Relaxed surfaces of Zn2CuGaTe4 (I-4)

Miller indices refer to the conventional cell with roughly a = 6.1 Å, c = 12.1 Å. A slab's termination, or an adsorbate's site, needn't be the most stable one. Unless it was free, the lattice is the bulk crystal's, which may come from another functional.

A (102) slab (5 Cu, 5 Ga, 20 Te and 10 Zn atoms), relaxed in r2SCAN with the first 8 atoms held:
40
Lattice="6.068 0 0 0 17.1626 0 0 0 22.9407" pbc="T T F"
Te 1.544 2.143 11.421
Zn 0 0 11.474
Ga 0 4.291 11.474
Te 1.481 6.482 11.482
Cu 0 8.581 11.474
Te 1.49 10.674 11.471
Zn 0 12.872 11.474
Te 1.553 15.026 11.52
Te 1.671 2.149 6.893
Te 1.578 10.733 7.009
Te 1.621 6.441 7.054
Te 1.693 14.995 7.065
Zn 0.481 0.036 7.722
Zn 0.44 4.193 7.726
Cu 0.484 12.885 7.72
Ga 0.407 8.601 7.788
Cu 2.867 2.114 9.179
Te 4.494 0.081 9.343
Te 4.491 4.174 9.339
Zn 3.042 6.377 9.325
Zn 2.965 10.811 9.253
Te 4.591 12.87 9.283
Ga 3.048 15.021 9.284
Te 4.504 8.607 9.429
Te 4.532 8.528 13.537
Ga 3.074 10.712 13.617
Te 4.469 12.963 13.596
Te 4.483 17.094 13.603
Zn 3.017 2.203 13.667
Te 4.597 4.315 13.67
Cu 2.897 15.032 13.742
Zn 2.912 6.374 13.761
Ga 0.454 0.016 15.197
Cu 0.504 4.278 15.238
Zn 0.439 8.495 15.218
Zn 0.419 12.898 15.189
Te 1.654 2.149 15.935
Te 1.677 10.732 15.855
Te 1.627 6.391 16.01
Te 1.609 15.029 15.996

A (110) slab (3 Cu, 3 Ga, 12 Te and 6 Zn atoms), relaxed in r2SCAN with the first 8 atoms held:
24
Lattice="7.4316 0 0 -2.477 7.0066 0 0 0 25.0375" pbc="T T F"
Cu 3.716 0 11.427
Te 6.136 0.862 11.421
Zn -1.238 3.503 11.427
Te 1.233 4.438 11.433
Te 2.513 0.859 13.528
Zn 0 0 13.572
Ga 2.477 3.503 13.572
Te 4.983 4.351 13.617
Te 1.313 4.283 6.899
Te 6.306 0.871 7.066
Cu -0.823 3.289 7.738
Zn 1.612 6.681 7.669
Zn 2.405 3.537 9.108
Ga 0.013 0.002 9.213
Te 4.951 4.363 9.288
Te 2.5 0.881 9.36
Zn 3.7 0.017 15.723
Te 6.166 1.005 15.732
Te 1.139 4.38 15.719
Cu 6.071 3.621 15.841
Zn 2.835 3.306 17.307
Ga -2.174 6.735 17.315
Te 2.564 0.796 18.046
Te 5.06 4.321 18.148

A (103) slab (4 Cu, 4 Ga, 16 Te and 8 Zn atoms), relaxed in r2SCAN with the first 12 atoms held:
32
Lattice="6.068 0 0 -3.034 10.9391 0 0 0 27.3201" pbc="T T F"
Zn 3.034 0.841 11.337
Te 4.587 2.944 11.805
Zn 3.034 5.049 12.179
Te -1.49 7.161 12.547
Ga 3.034 9.256 13.02
Te 1.481 0.464 13.458
Cu 0 2.524 13.862
Te 1.49 4.576 14.27
Zn 0 6.731 14.703
Te 1.553 8.834 15.171
Zn 3.034 0 15.545
Te 4.578 2.112 15.913
Te 4.857 3.864 7.323
Cu 3.166 2.276 7.952
Te -1.321 8.002 8.055
Zn 3.523 5.799 8.477
Te 1.436 1.176 9.225
Zn 3.37 9.696 9.263
Ga -0.036 3.369 9.63
Te 1.479 5.519 10.079
Cu -0.177 7.543 10.341
Te 1.418 9.555 10.908
Ga 3.009 4.157 16.43
Te -1.626 6.385 16.77
Cu 2.943 8.425 17.35
Te -1.567 10.483 17.607
Zn -0.022 1.773 18.183
Zn 0.383 6.029 18.348
Te 1.65 3.799 18.632
Ga 0.512 10.251 19.183
Te 1.604 7.956 19.512
Te 4.628 1.27 20.288
